Relaxed structures: Fm-3m CrN(100) on F-43m TiPtGe(100)

2 cells of CrN(100) on 2 of TiPtGe(100), with [011] along [001]; the film is strained by +3.0% and −0.6% in the plane and −1.3% along its normal. The learned potential PET-MAD placed the film on the substrate, for up to three pairs of terminations. DFT then relaxed up to 6 Å on each side of the interface, with the rest of the substrate held and the rest of the film rigid, and the same atoms of each slab alone.

The interface (44 Cr, 16 Ge, 44 N, 16 Pt and 16 Ti atoms), relaxed in r2SCAN+rVV10:
136
Lattice="4.1981 4.1981 0 -4.1981 4.1981 0 0 0 60.48" pbc="T T F"
Pt -0.006 6.287 7.427
Ge 0 0.117 8.431
Ge -0.003 4.064 8.427
Ti -1.907 2.098 8.523
Ti 1.903 2.098 8.519
Pt -2.099 4.195 9.994
Pt 2.097 4.194 9.992
Ti 0 0.006 11.436
Ti 0 4.192 11.436
Ge -2.097 6.294 11.464
Ge 2.1 6.293 11.464
Pt 0 2.099 12.925
Pt 0 6.297 12.925
Ge 0 0 14.409
Ti -2.099 2.099 14.409
Ti 2.099 2.099 14.409
Ge 0 4.198 14.409
Pt -2.099 4.198 15.894
Pt 2.099 4.198 15.894
Ti 0 0 17.378
Ge -2.099 2.099 17.378
Ge 2.099 2.099 17.378
Ti 0 4.198 17.378
Pt 0 2.099 18.862
Pt 0 6.297 18.862
Ge 0 0 20.346
Ti -2.099 2.099 20.346
Ti 2.099 2.099 20.346
Ge 0 4.198 20.346
Pt -2.099 4.198 21.831
Pt 2.099 4.198 21.831
Ti 0 0 23.315
Ge -2.099 2.099 23.315
Ge 2.099 2.099 23.315
Ti 0 4.198 23.315
Pt 0 2.099 24.799
Pt 0 6.297 24.799
Ti -2.091 2.102 26.276
Ge -4.169 4.198 26.273
Ge 0.028 4.199 26.277
Ti -2.081 6.3 26.275
Pt -2.063 4.198 27.743
Pt 2.13 4.209 27.743
Ti 0.05 4.34 29.24
Ti 0.042 8.287 29.206
Ge -2.102 2.108 29.293
Ge -1.937 6.301 29.261
Pt 0.099 2.072 30.499
Cr -1.939 2.061 32.418
Cr 0.198 4.169 32.44
Cr -1.851 6.249 32.397
N 0.208 2.05 32.512
Cr -3.966 4.114 32.502
N 2.323 4.143 32.462
N -1.891 4.152 32.477
N 0.211 6.252 32.467
N -1.949 2.124 34.47
Cr 0.156 2.121 34.523
N -4.054 4.232 34.473
Cr -1.941 4.22 34.481
N 0.154 4.221 34.491
Cr 2.249 4.22 34.469
N -1.945 6.322 34.457
Cr 0.149 6.322 34.487
Cr -2.021 2.204 36.545
Cr 2.186 2.205 36.546
Cr 0.081 4.308 36.548
Cr 0.087 0.099 36.565
N 0.086 2.2 36.551
N -2.012 4.3 36.571
N 2.188 4.299 36.566
N 0.087 6.4 36.571
N 0.024 0.172 38.611
N -2.075 2.271 38.611
Cr 0.024 2.271 38.611
N 2.123 2.271 38.611
Cr -2.075 4.37 38.611
N 0.024 4.37 38.611
Cr 2.123 4.37 38.611
Cr 0.024 6.47 38.611
Cr -0.052 0.248 40.656
Cr -2.151 2.348 40.656
N -0.052 2.348 40.656
Cr 2.047 2.348 40.656
N -2.151 4.447 40.656
Cr -0.052 4.447 40.656
N 2.048 4.447 40.656
N -0.052 6.545 40.656
N -0.128 0.324 42.701
N -2.227 2.424 42.701
Cr -0.128 2.424 42.701
N 1.971 2.424 42.701
Cr -2.227 4.522 42.701
N -0.128 4.522 42.701
Cr 1.971 4.522 42.701
Cr -0.128 6.622 42.701
Cr -0.204 0.4 44.746
Cr -2.303 2.499 44.746
N -0.204 2.499 44.746
Cr 1.895 2.499 44.746
N -2.303 4.598 44.746
Cr -0.204 4.598 44.746
N 1.895 4.598 44.746
N -0.204 6.698 44.746
N -0.28 0.477 46.791
N -2.379 2.575 46.791
Cr -0.28 2.575 46.791
N 1.819 2.575 46.791
Cr -2.379 4.675 46.791
N -0.28 4.675 46.791
Cr 1.819 4.675 46.791
Cr -0.28 6.774 46.791
Cr -0.356 0.552 48.836
Cr -2.455 2.651 48.836
N -0.356 2.651 48.836
Cr 1.743 2.651 48.836
N -2.455 4.75 48.836
Cr -0.356 4.75 48.836
N 1.743 4.75 48.836
N -0.356 6.85 48.836
N -0.432 0.629 50.88
N -2.531 2.728 50.88
Cr -0.432 2.728 50.88
N 1.667 2.728 50.88
Cr -2.531 4.827 50.88
N -0.432 4.827 50.88
Cr 1.667 4.827 50.88
Cr -0.432 6.926 50.88
Cr -0.508 0.705 52.925
Cr -2.607 2.804 52.925
N -0.508 2.804 52.925
Cr 1.591 2.804 52.925
N -2.607 4.903 52.925
Cr -0.508 4.903 52.925
N 1.591 4.903 52.925
N -0.508 7.002 52.925

The strained slab of Fm-3m CrN(100) alone (44 Cr and 44 N atoms), relaxed in r2SCAN+rVV10:
88
Lattice="4.1981 4.1981 0 -4.1981 4.1981 0 0 0 33.6" pbc="T T F"
Cr -1.502 2.098 6.604
N 0.568 2.128 6.551
Cr -3.601 4.197 6.604
N -1.532 4.228 6.551
Cr 0.597 4.197 6.604
N 2.667 4.228 6.551
Cr -1.502 6.296 6.604
N 0.567 6.327 6.551
N -1.613 2.21 8.567
Cr 0.517 2.179 8.589
N -3.712 4.309 8.567
Cr -1.582 4.277 8.589
N 0.486 4.309 8.567
Cr 2.617 4.277 8.589
N -1.613 6.408 8.567
Cr 0.517 6.377 8.589
Cr -1.67 2.266 10.663
N 0.426 2.269 10.664
Cr -3.769 4.365 10.663
N -1.673 4.368 10.664
Cr 0.429 4.365 10.663
N 2.526 4.368 10.664
Cr -1.67 6.464 10.663
N 0.427 6.467 10.664
N -1.744 2.34 12.71
Cr 0.355 2.34 12.71
N -3.843 4.439 12.71
Cr -1.744 4.439 12.71
N 0.355 4.439 12.71
Cr 2.454 4.439 12.71
N -1.744 6.538 12.71
Cr 0.355 6.538 12.71
Cr 0.279 0.317 14.755
Cr -1.82 2.416 14.755
N 0.279 2.416 14.755
Cr 2.378 2.416 14.755
N -1.82 4.515 14.755
Cr 0.279 4.515 14.755
N 2.379 4.515 14.755
N 0.279 6.614 14.755
N 0.203 0.393 16.8
N -1.896 2.492 16.8
Cr 0.203 2.492 16.8
N 2.302 2.492 16.8
Cr -1.896 4.591 16.8
N 0.203 4.591 16.8
Cr 2.302 4.591 16.8
Cr 0.203 6.69 16.8
Cr 0.127 0.469 18.845
Cr -1.972 2.568 18.845
N 0.127 2.568 18.845
Cr 2.226 2.568 18.845
N -1.972 4.667 18.845
Cr 0.127 4.667 18.845
N 2.226 4.667 18.845
N 0.127 6.766 18.845
N 0.051 0.545 20.89
N -2.048 2.644 20.89
Cr 0.051 2.644 20.89
N 2.15 2.644 20.89
Cr -2.048 4.743 20.89
N 0.051 4.743 20.89
Cr 2.15 4.743 20.89
Cr 0.051 6.842 20.89
Cr -0.025 0.621 22.935
Cr -2.124 2.72 22.935
N -0.025 2.72 22.935
Cr 2.074 2.72 22.935
N -2.124 4.819 22.935
Cr -0.025 4.819 22.935
N 2.074 4.819 22.935
N -0.025 6.918 22.935
N -0.101 0.697 24.98
N -2.2 2.796 24.98
Cr -0.101 2.796 24.98
N 1.998 2.796 24.98
Cr -2.2 4.895 24.98
N -0.101 4.895 24.98
Cr 1.998 4.895 24.98
Cr -0.101 6.994 24.98
Cr -0.177 0.773 27.024
Cr -2.276 2.872 27.024
N -0.177 2.872 27.024
Cr 1.922 2.872 27.024
N -2.276 4.971 27.024
Cr -0.177 4.971 27.024
N 1.922 4.971 27.024
N -0.177 7.07 27.024
